Relaxed structures: Fm-3m CoSi2(111) on P6/mmm NdGa2(0001)

4 cells of CoSi2(111) on 3 of NdGa2(0001), with [1-10] along [1-100]; the film is strained by −2.4% and −2.4% in the plane and +2.0% along its normal. The learned potential PET-MAD placed the film on the substrate, for up to three pairs of terminations. DFT then relaxed up to 6 Å on each side of the interface, with the rest of the substrate held and the rest of the film rigid, and the same atoms of each slab alone.

The interface (16 Co, 18 Ga, 9 Nd and 32 Si atoms), relaxed in r2SCAN+rVV10:
75
Lattice="0 7.33 0 -6.348 -3.665 0 0 0 38.4" pbc="T T F"
Ga -6.346 -1.232 7.265
Ga -6.345 1.212 7.265
Ga -2.113 1.212 7.265
Ga -4.23 2.433 7.265
Ga -4.229 4.877 7.265
Ga -2.114 6.098 7.265
Nd -4.225 -0.002 9.214
Nd -6.341 3.663 9.214
Nd -2.109 3.663 9.214
Ga -4.232 -2.443 11.441
Ga -2.116 -1.222 11.441
Ga -2.116 1.222 11.441
Ga -4.232 2.443 11.441
Ga 0 2.443 11.441
Ga 0 4.887 11.441
Nd 0 0.006 13.542
Nd -4.235 0.004 13.556
Nd -2.118 3.668 13.558
Ga -4.236 -2.413 15.738
Ga -6.345 -1.222 15.741
Ga -2.136 -1.198 15.721
Ga -4.221 2.453 15.688
Ga -0.013 4.885 15.712
Ga -2.112 1.22 15.755
Nd -6.281 3.563 17.734
Nd -2.125 3.682 17.812
Nd -4.339 0.182 18.017
Si -3.328 -1.575 20.087
Si -3.43 2.231 20.113
Si -0.222 4.083 20.118
Si -0.237 0.404 20.47
Co -5.475 -1.431 20.793
Co -2.375 0.359 20.792
Co -5.514 2.219 20.854
Co -2.307 3.992 20.872
Si -4.459 0.388 21.701
Si -1.282 2.214 21.715
Si -4.405 4.045 21.707
Si -1.305 5.836 21.707
Si -5.497 -1.448 23.157
Si -2.342 0.372 23.157
Si -5.511 2.217 23.181
Si -2.326 4.032 23.207
Co -4.452 0.38 23.978
Co -1.265 2.19 23.984
Co -4.449 4.049 23.986
Co -1.282 5.877 23.988
Si -3.397 -1.45 24.832
Si -0.215 0.367 24.832
Si -3.39 2.206 24.827
Si -0.22 4.037 24.826
Si -4.452 0.376 26.304
Si -1.278 2.208 26.304
Si -4.452 4.041 26.304
Si -1.278 5.873 26.304
Co -3.395 -1.457 27.125
Co -0.221 0.375 27.125
Co -3.395 2.208 27.125
Co -0.221 4.04 27.125
Si -5.51 -1.457 27.944
Si -2.336 0.376 27.944
Si -5.51 2.208 27.944
Si -2.336 4.04 27.944
Si -3.395 -1.459 29.421
Si -0.221 0.373 29.421
Si -3.395 2.206 29.421
Si -0.221 4.038 29.421
Co -5.511 -1.461 30.258
Co -2.337 0.372 30.258
Co -5.511 2.204 30.258
Co -2.337 4.037 30.258
Si -4.453 0.375 30.914
Si -1.279 2.207 30.914
Si -4.453 4.04 30.914
Si -1.279 5.872 30.914

The strained slab of Fm-3m CoSi2(111) alone (16 Co and 32 Si atoms), relaxed in r2SCAN+rVV10:
48
Lattice="0 7.33 0 -6.348 -3.665 0 0 0 24" pbc="T T F"
Si -3.415 -1.423 6.565
Si -0.241 0.41 6.566
Si -3.414 2.242 6.566
Si -0.24 4.075 6.566
Co -5.531 -1.423 7.293
Co -2.357 0.41 7.293
Co -5.531 2.242 7.293
Co -2.357 4.075 7.293
Si -4.473 0.41 8.127
Si -1.299 2.242 8.127
Si -4.473 4.075 8.127
Si -1.299 5.907 8.127
Si -5.529 -1.421 9.601
Si -2.355 0.412 9.601
Si -5.529 2.244 9.601
Si -2.355 4.077 9.601
Co -4.472 0.41 10.434
Co -1.298 2.243 10.434
Co -4.472 4.075 10.434
Co -1.298 5.908 10.434
Si -3.414 -1.422 11.251
Si -0.24 0.411 11.251
Si -3.414 2.244 11.251
Si -0.24 4.076 11.251
Si -4.47 0.413 12.738
Si -1.296 2.245 12.738
Si -4.47 4.078 12.738
Si -1.296 5.91 12.738
Co -3.413 -1.42 13.56
Co -0.239 0.413 13.56
Co -3.413 2.245 13.56
Co -0.239 4.078 13.56
Si -5.528 -1.42 14.379
Si -2.354 0.413 14.379
Si -5.528 2.245 14.379
Si -2.354 4.078 14.379
Si -3.412 -1.422 15.856
Si -0.238 0.41 15.856
Si -3.412 2.243 15.856
Si -0.238 4.075 15.856
Co -5.529 -1.424 16.692
Co -2.355 0.409 16.692
Co -5.529 2.241 16.692
Co -2.355 4.074 16.692
Si -4.471 0.412 17.349
Si -1.297 2.245 17.349
Si -4.471 4.077 17.349
Si -1.297 5.91 17.349

The interface (16 Co, 18 Ga, 9 Nd and 32 Si atoms), relaxed in r2SCAN+rVV10:
75
Lattice="0 7.33 0 -6.348 -3.665 0 0 0 38.4" pbc="T T F"
Nd -6.346 -3.664 7.447
Nd -4.23 0.001 7.447
Nd -2.114 3.666 7.447
Ga -6.344 -1.225 9.426
Ga -6.345 1.219 9.401
Ga -2.112 1.219 9.401
Ga -4.228 2.44 9.426
Ga -4.229 4.884 9.401
Ga -2.112 6.105 9.426
Nd -4.223 0 11.749
Nd -6.34 3.665 11.749
Nd -2.107 3.665 11.749
Ga -4.232 -2.443 13.967
Ga -2.116 -1.222 13.967
Ga -2.116 1.222 13.967
Ga -4.232 2.443 13.967
Ga 0 2.443 13.967
Ga 0 4.887 13.967
Nd -4.23 0.001 16.048
Nd 0 7.326 16.076
Nd -2.112 3.669 16.157
Ga -2.109 -1.188 18.148
Ga -6.318 1.242 18.148
Ga -4.259 -2.431 18.153
Ga -6.32 -1.241 18.152
Ga -2.107 1.192 18.15
Ga -4.258 2.433 18.151
Si -6.346 3.661 19.99
Si -3.098 1.956 20.312
Si -0.133 3.665 20.315
Si -3.101 5.378 20.315
Co -5.304 -1.864 20.634
Co -2.078 0.002 20.637
Co -5.3 1.862 20.637
Co -2.11 3.668 21.272
Si -4.229 -0.002 21.557
Si -1.014 1.763 21.689
Si -4.307 3.664 21.689
Si -1.011 5.571 21.684
Si -5.282 -1.827 23.108
Si -2.118 -0.001 23.106
Si -5.282 1.826 23.106
Si -2.114 3.661 23.443
Co -4.228 -0.001 23.866
Co -1.034 1.795 23.964
Co -4.269 3.663 23.963
Co -1.036 5.528 23.957
Si -3.186 -1.808 24.815
Si -6.314 -0.002 24.815
Si -3.188 1.8 24.816
Si -6.346 3.66 24.861
Si -4.23 -0.006 26.29
Si -1.056 1.827 26.29
Si -4.23 3.659 26.29
Si -1.056 5.492 26.29
Co -6.347 -0.006 27.112
Co -3.173 1.827 27.112
Co -6.347 3.659 27.112
Co -3.173 5.492 27.112
Si -5.288 -1.838 27.931
Si -2.114 -0.006 27.931
Si -5.288 1.827 27.931
Si -2.114 3.659 27.931
Si -6.346 -0.008 29.408
Si -3.172 1.824 29.408
Si -6.346 3.657 29.408
Si -3.172 5.489 29.408
Co -5.289 -1.842 30.244
Co -2.115 -0.01 30.244
Co -5.289 1.823 30.244
Co -2.115 3.656 30.244
Si -4.231 -0.006 30.901
Si -1.057 1.826 30.901
Si -4.231 3.659 30.901
Si -1.057 5.491 30.901
